Relaxed surfaces of Ag (P63/mmc)

Miller indices refer to the conventional cell with roughly a = 2.9 Å, c = 4.8 Å. A slab's termination, or an adsorbate's site, needn't be the most stable one. Unless it was free, the lattice is the bulk crystal's, which may come from another functional.

A (0001) slab with H added as an adsorbate (Ag28H), relaxed in RPBE with the first 14 atoms held:
29
Lattice="-1.4868 7.7257 0 -7.4341 2.5752 0 0 0 21.7336" pbc="T T F"
Ag -1.487 0.858 5.974
Ag -5.947 3.434 5.974
Ag -2.974 3.434 5.974
Ag -7.434 6.009 5.974
Ag -4.46 6.009 5.974
Ag -1.487 6.009 5.974
Ag -5.947 8.584 5.974
Ag -2.974 1.717 8.399
Ag -7.434 4.292 8.399
Ag -4.46 4.292 8.399
Ag -1.487 4.292 8.399
Ag -5.947 6.867 8.399
Ag -2.974 6.867 8.399
Ag -7.434 9.443 8.399
Ag -1.491 0.858 10.812
Ag -5.945 3.437 10.812
Ag -2.974 3.434 10.819
Ag -7.433 5.978 10.846
Ag -4.434 6.026 10.846
Ag -1.484 6.005 10.812
Ag -5.975 8.598 10.846
Ag -3.009 1.725 13.247
Ag -4.436 4.318 13.247
Ag -1.477 4.258 13.247
Ag -7.433 4.297 13.316
Ag -5.947 6.867 13.26
Ag -2.978 6.866 13.316
Ag -7.431 9.439 13.316
H 0 0 14.196

A (0001) slab with H added as an adsorbate (Ag28H), relaxed in RPBE with the first 14 atoms held:
29
Lattice="-1.4868 7.7257 0 -7.4341 2.5752 0 0 0 21.7336" pbc="T T F"
Ag -1.487 0.858 5.974
Ag -5.947 3.434 5.974
Ag -2.974 3.434 5.974
Ag -7.434 6.009 5.974
Ag -4.46 6.009 5.974
Ag -1.487 6.009 5.974
Ag -5.947 8.584 5.974
Ag -2.974 1.717 8.399
Ag -7.434 4.292 8.399
Ag -4.46 4.292 8.399
Ag -1.487 4.292 8.399
Ag -5.947 6.867 8.399
Ag -2.974 6.867 8.399
Ag -7.434 9.443 8.399
Ag -1.487 0.858 10.792
Ag -5.964 3.438 10.833
Ag -2.969 3.417 10.833
Ag -7.434 5.99 10.832
Ag -4.449 6.021 10.833
Ag -1.503 6.018 10.832
Ag -5.931 8.593 10.832
Ag -2.972 1.718 13.315
Ag -7.434 4.29 13.315
Ag -4.46 4.292 13.25
Ag -1.498 4.331 13.253
Ag -5.976 6.838 13.253
Ag -2.975 6.868 13.315
Ag -7.394 9.433 13.253
H -1.487 0.858 14.21

A (0001) slab with H added as an adsorbate (Ag28H), relaxed in RPBE with the first 14 atoms held:
29
Lattice="-1.4868 7.7257 0 -7.4341 2.5752 0 0 0 21.7336" pbc="T T F"
Ag -1.487 0.858 5.974
Ag -5.947 3.434 5.974
Ag -2.974 3.434 5.974
Ag -7.434 6.009 5.974
Ag -4.46 6.009 5.974
Ag -1.487 6.009 5.974
Ag -5.947 8.584 5.974
Ag -2.974 1.717 8.399
Ag -7.434 4.292 8.399
Ag -4.46 4.292 8.399
Ag -1.487 4.292 8.399
Ag -5.947 6.867 8.399
Ag -2.974 6.867 8.399
Ag -7.434 9.443 8.399
Ag -1.472 0.863 10.823
Ag -5.958 3.444 10.823
Ag -2.974 3.427 10.836
Ag -7.437 5.994 10.823
Ag -4.466 6.012 10.836
Ag -1.481 6.012 10.836
Ag -5.947 8.584 10.831
Ag -2.983 1.717 13.259
Ag -7.434 4.292 13.256
Ag -4.452 4.293 13.258
Ag -1.492 4.299 13.258
Ag -5.943 6.875 13.259
Ag -2.977 6.86 13.258
Ag -7.429 9.435 13.259
H -7.434 4.292 14.921

A (0001) slab with Cl added as an adsorbate (Ag28Cl), relaxed in RPBE with the first 14 atoms held:
29
Lattice="-1.4868 7.7257 0 -7.4341 2.5752 0 0 0 21.7336" pbc="T T F"
Ag -1.487 0.858 5.974
Ag -5.947 3.434 5.974
Ag -2.974 3.434 5.974
Ag -7.434 6.009 5.974
Ag -4.46 6.009 5.974
Ag -1.487 6.009 5.974
Ag -5.947 8.584 5.974
Ag -2.974 1.717 8.399
Ag -7.434 4.292 8.399
Ag -4.46 4.292 8.399
Ag -1.487 4.292 8.399
Ag -5.947 6.867 8.399
Ag -2.974 6.867 8.399
Ag -7.434 9.443 8.399
Ag -1.48 0.85 10.83
Ag -5.958 3.432 10.83
Ag -2.974 3.434 10.799
Ag -7.434 5.979 10.83
Ag -4.434 6.024 10.83
Ag -1.483 6.019 10.83
Ag -5.974 8.599 10.83
Ag -2.991 1.734 13.211
Ag -4.437 4.298 13.211
Ag -1.493 4.269 13.211
Ag -5.947 6.867 13.226
Ag -7.426 4.355 13.269
Ag -3.032 6.843 13.269
Ag -7.383 9.404 13.269
Cl 0 0 15.285

A (0001) slab with Cl added as an adsorbate (Ag28Cl), relaxed in RPBE with the first 14 atoms held:
29
Lattice="-1.4868 7.7257 0 -7.4341 2.5752 0 0 0 21.7336" pbc="T T F"
Ag -1.487 0.858 5.974
Ag -5.947 3.434 5.974
Ag -2.974 3.434 5.974
Ag -7.434 6.009 5.974
Ag -4.46 6.009 5.974
Ag -1.487 6.009 5.974
Ag -5.947 8.584 5.974
Ag -2.974 1.717 8.399
Ag -7.434 4.292 8.399
Ag -4.46 4.292 8.399
Ag -1.487 4.292 8.399
Ag -5.947 6.867 8.399
Ag -2.974 6.867 8.399
Ag -7.434 9.443 8.399
Ag -1.487 0.858 10.844
Ag -5.969 3.44 10.823
Ag -2.969 3.412 10.823
Ag -7.431 5.988 10.819
Ag -4.444 6.024 10.823
Ag -1.507 6.017 10.819
Ag -5.93 8.597 10.819
Ag -4.46 4.292 13.233
Ag -1.482 4.314 13.221
Ag -5.969 6.861 13.221
Ag -7.417 9.427 13.221
Ag -3.012 1.747 13.284
Ag -7.388 4.311 13.284
Ag -2.98 6.819 13.284
Cl -1.487 0.858 15.322

A (0001) slab with Cl added as an adsorbate (Ag28Cl), relaxed in RPBE with the first 14 atoms held:
29
Lattice="-1.4868 7.7257 0 -7.4341 2.5752 0 0 0 21.7336" pbc="T T F"
Ag -1.487 0.858 5.974
Ag -5.947 3.434 5.974
Ag -2.974 3.434 5.974
Ag -7.434 6.009 5.974
Ag -4.46 6.009 5.974
Ag -1.487 6.009 5.974
Ag -5.947 8.584 5.974
Ag -2.974 1.717 8.399
Ag -7.434 4.292 8.399
Ag -4.46 4.292 8.399
Ag -1.487 4.292 8.399
Ag -5.947 6.867 8.399
Ag -2.974 6.867 8.399
Ag -7.434 9.443 8.399
Ag -1.478 0.86 10.823
Ag -5.953 3.441 10.823
Ag -2.973 3.427 10.829
Ag -7.438 6 10.823
Ag -4.466 6.012 10.829
Ag -1.481 6.012 10.829
Ag -5.947 8.584 10.822
Ag -2.995 1.721 13.246
Ag -7.434 4.292 13.191
Ag -4.44 4.29 13.247
Ag -1.495 4.31 13.247
Ag -5.933 6.884 13.246
Ag -2.985 6.851 13.247
Ag -7.427 9.422 13.246
Cl -7.434 4.292 15.62

A (0001) slab with CO added as an adsorbate (Ag12CO), relaxed in RPBE with the first 6 atoms held:
14
Lattice="0 5.1505 0 -4.4604 2.5752 0 0 0 21.7336" pbc="T T F"
Ag -1.487 0.858 5.974
Ag -2.974 3.434 5.974
Ag 0 3.434 5.974
Ag -2.974 1.717 8.399
Ag 0 1.717 8.399
Ag -1.487 4.292 8.399
Ag -1.46 0.873 10.841
Ag -3.001 3.449 10.841
Ag 0 3.402 10.841
Ag -1.487 4.291 13.207
Ag -2.974 6.866 13.207
Ag 0 1.716 13.38
C 0 1.711 15.6
O 0 1.708 16.747

A (0001) slab with CO added as an adsorbate (Ag12CO), relaxed in RPBE with the first 6 atoms held:
14
Lattice="0 5.1505 0 -4.4604 2.5752 0 0 0 21.7336" pbc="T T F"
Ag -1.487 0.858 5.974
Ag -2.974 3.434 5.974
Ag 0 3.434 5.974
Ag -2.974 1.717 8.399
Ag 0 1.717 8.399
Ag -1.487 4.292 8.399
Ag -1.474 5.998 10.814
Ag -2.979 3.444 10.865
Ag -0.016 3.425 10.865
Ag -2.966 6.856 13.209
Ag -4.438 4.314 13.331
Ag -1.5 4.255 13.331
C -0.717 0.429 15.135
O -0.705 0.412 16.292

A (0001) slab with CO added as an adsorbate (Ag12CO), relaxed in RPBE with the first 6 atoms held:
14
Lattice="0 5.1505 0 -4.4604 2.5752 0 0 0 21.7336" pbc="T T F"
Ag -1.487 0.858 5.974
Ag -2.974 3.434 5.974
Ag 0 3.434 5.974
Ag -2.974 1.717 8.399
Ag 0 1.717 8.399
Ag -1.487 4.292 8.399
Ag -1.487 0.858 10.797
Ag -2.974 3.434 10.881
Ag 0 3.434 10.881
Ag -2.998 1.731 13.31
Ag -4.436 4.306 13.31
Ag -1.487 4.264 13.31
C -1.487 0.858 14.98
O -1.487 0.858 16.143
